Relaxed structures: P-4m2 InGaP2(001) [zincblende (100)] on I-42m Cu2CdSnS4(001)

2 cells of InGaP2(001) on 1 of Cu2CdSnS4(001), with [110] along [100]; the film is strained by −1.4% and −1.4% in the plane and +1.4% along its normal. The learned potential PET-MAD placed the film on the substrate, for up to three pairs of terminations. DFT then relaxed up to 6 Å on each side of the interface, with the rest of the substrate held and the rest of the film rigid, and the same atoms of each slab alone.

The interface (5 Cd, 10 Cu, 8 Ga, 8 In, 16 P, 20 S and 5 Sn atoms), relaxed in r2SCAN+rVV10:
72
Lattice="5.559 0 0 0 5.559 0 0 0 61.44" pbc="T T F"
Cu 0.001 2.786 6.683
S 4.006 1.345 6.762
S 1.565 4.215 6.762
Cd 0.002 0 8.268
Sn 2.784 2.78 8.297
S 1.438 1.434 9.825
S 4.131 4.121 9.824
Cu 0.003 2.775 10.999
Cu 2.784 5.553 10.996
S 4.217 1.342 12.196
S 1.342 4.217 12.196
Sn 0 0 13.716
Cd 2.78 2.78 13.716
S 1.342 1.342 15.236
S 4.217 4.217 15.236
Cu 2.78 0 16.43
Cu 0 2.78 16.43
S 4.122 1.437 17.624
S 1.437 4.122 17.624
Cd 0 0 19.144
Sn 2.78 2.78 19.144
S 1.437 1.437 20.664
S 4.122 4.122 20.664
Cu 2.78 0 21.858
Cu 0 2.78 21.858
S 4.217 1.342 23.053
S 1.342 4.217 23.053
Sn 0 0 24.572
Cd 2.78 2.78 24.572
S 1.342 1.342 26.092
S 4.217 4.217 26.092
Cu 0.001 2.78 27.28
Cu 2.78 5.558 27.277
S 4.113 1.444 28.464
S 1.441 4.119 28.466
Cd 5.552 5.558 29.949
Sn 2.775 2.779 30.009
S 1.333 1.481 31.503
S 4.216 4.074 31.504
Cu 5.556 2.776 32.907
In 2.775 5.558 33.174
P 4.324 1.52 34.279
P 1.224 4.038 34.279
Ga 5.553 0 35.631
Ga 2.773 2.779 35.6
P 1.397 1.386 36.939
P 4.153 4.17 36.939
In 5.554 2.778 38.509
In 2.774 5.557 38.509
P 4.164 1.388 40.079
P 1.385 4.168 40.079
Ga 2.774 2.778 41.403
Ga 5.554 5.557 41.403
P 1.385 1.388 42.728
P 4.164 4.168 42.728
In 5.554 2.778 44.297
In 2.774 5.557 44.297
P 4.164 1.388 45.867
P 1.385 4.168 45.867
Ga 2.774 2.778 47.191
Ga 5.554 5.557 47.191
P 1.385 1.388 48.516
P 4.164 4.168 48.516
In 5.554 2.778 50.085
In 2.774 5.557 50.085
P 4.176 1.398 51.652
P 1.375 4.155 51.651
Ga 2.775 2.777 53.002
Ga 5.556 5.556 53.001
P 1.657 1.119 54.406
P 3.893 4.443 54.403
In 5.545 2.773 54.773

The strained slab of P-4m2 InGaP2(001) [zincblende (100)] alone (8 Ga, 8 In and 16 P atoms), relaxed in r2SCAN+rVV10:
32
Lattice="5.559 0 0 0 5.559 0 0 0 34.56" pbc="T T F"
In 2.776 5.557 6.784
P 4.431 1.655 7.176
P 1.118 3.901 7.175
Ga 2.773 2.777 8.58
Ga 5.554 5.557 8.58
P 1.391 1.379 9.925
P 4.156 4.174 9.924
In 5.552 2.775 11.494
In 2.772 5.554 11.494
P 4.162 1.385 13.063
P 1.382 4.165 13.063
Ga 2.772 2.775 14.388
Ga 5.552 5.554 14.388
P 1.382 1.385 15.712
P 4.162 4.165 15.712
In 5.552 2.775 17.282
In 2.772 5.554 17.282
P 4.162 1.385 18.852
P 1.382 4.165 18.852
Ga 2.772 2.775 20.176
Ga 5.552 5.554 20.176
P 1.382 1.385 21.501
P 4.162 4.165 21.501
In 5.552 2.775 23.07
In 2.772 5.554 23.07
P 4.174 1.395 24.637
P 1.373 4.152 24.635
Ga 2.773 2.775 25.987
Ga 5.554 5.553 25.986
P 1.655 1.116 27.391
P 3.891 4.44 27.388
In 5.543 2.77 27.758

The interface (5 Cd, 10 Cu, 8 Ga, 8 In, 16 P, 20 S and 5 Sn atoms), relaxed in r2SCAN+rVV10:
72
Lattice="5.559 0 0 0 5.559 0 0 0 61.44" pbc="T T F"
Cu 0.001 2.786 6.723
S 4.006 1.345 6.803
S 1.565 4.215 6.802
Cd 0.002 0 8.308
Sn 2.784 2.78 8.337
S 1.438 1.434 9.865
S 4.131 4.121 9.864
Cu 0.003 2.775 11.039
Cu 2.784 5.553 11.036
S 4.217 1.342 12.236
S 1.342 4.217 12.236
Sn 0 0 13.756
Cd 2.78 2.78 13.756
S 1.342 1.342 15.276
S 4.217 4.217 15.276
Cu 2.78 0 16.47
Cu 0 2.78 16.47
S 4.122 1.437 17.665
S 1.437 4.122 17.665
Cd 0 0 19.184
Sn 2.78 2.78 19.184
S 1.437 1.437 20.704
S 4.122 4.122 20.704
Cu 2.78 0 21.899
Cu 0 2.78 21.899
S 4.217 1.342 23.093
S 1.342 4.217 23.093
Sn 0 0 24.613
Cd 2.78 2.78 24.613
S 1.342 1.342 26.132
S 4.217 4.217 26.132
Cu 5.558 2.777 27.308
Cu 2.778 5.556 27.33
S 4.119 1.454 28.505
S 1.431 4.107 28.505
Sn 2.773 2.778 30.05
Cd 5.551 5.557 29.99
S 1.407 1.408 31.538
S 4.135 4.15 31.539
Cu 5.551 2.778 32.799
Ga 2.769 -0.001 33.097
P 4.249 1.442 34.037
P 1.289 4.117 34.038
In 5.547 0 35.647
In 2.768 2.779 35.599
P 1.386 1.399 37.191
P 4.151 4.158 37.191
Ga 5.548 2.779 38.51
Ga 2.769 5.558 38.51
P 4.158 1.389 39.834
P 1.379 4.168 39.834
In 2.769 2.779 41.404
In 5.548 5.558 41.404
P 1.379 1.389 42.973
P 4.158 4.168 42.973
Ga 5.548 2.779 44.298
Ga 2.769 5.558 44.298
P 4.158 1.389 45.622
P 1.379 4.168 45.622
In 2.769 2.779 47.192
In 5.548 5.558 47.192
P 1.379 1.389 48.761
P 4.158 4.168 48.761
Ga 5.548 2.779 50.086
Ga 2.769 5.558 50.086
P 4.155 1.393 51.397
P 1.377 4.172 51.397
In 5.549 0.004 52.977
In 2.768 2.783 52.979
P 1.533 1.238 54.636
P 4.006 4.327 54.636
Ga 5.545 2.779 54.736

The strained slab of P-4m2 InGaP2(001) [zincblende (100)] alone (8 Ga, 8 In and 16 P atoms), relaxed in r2SCAN+rVV10:
32
Lattice="5.559 0 0 0 5.559 0 0 0 34.56" pbc="T T F"
Ga 2.771 0.002 6.84
P 4.312 1.547 6.944
P 1.225 4.018 6.941
In 5.545 0 8.6
In 2.763 2.781 8.601
P 1.377 1.386 10.181
P 4.157 4.166 10.18
Ga 5.546 2.776 11.494
Ga 2.767 5.556 11.494
P 4.157 1.387 12.818
P 1.377 4.166 12.818
In 2.767 2.776 14.388
In 5.546 5.556 14.388
P 1.377 1.387 15.957
P 4.157 4.166 15.957
Ga 5.546 2.776 17.282
Ga 2.767 5.556 17.282
P 4.157 1.387 18.606
P 1.377 4.166 18.606
In 2.767 2.776 20.176
In 5.546 5.556 20.176
P 1.377 1.387 21.745
P 4.157 4.166 21.745
Ga 5.546 2.776 23.07
Ga 2.767 5.556 23.07
P 4.154 1.39 24.381
P 1.375 4.169 24.381
In 5.547 0.001 25.961
In 2.766 2.78 25.963
P 1.531 1.236 27.62
P 4.004 4.325 27.62
Ga 5.543 2.776 27.72
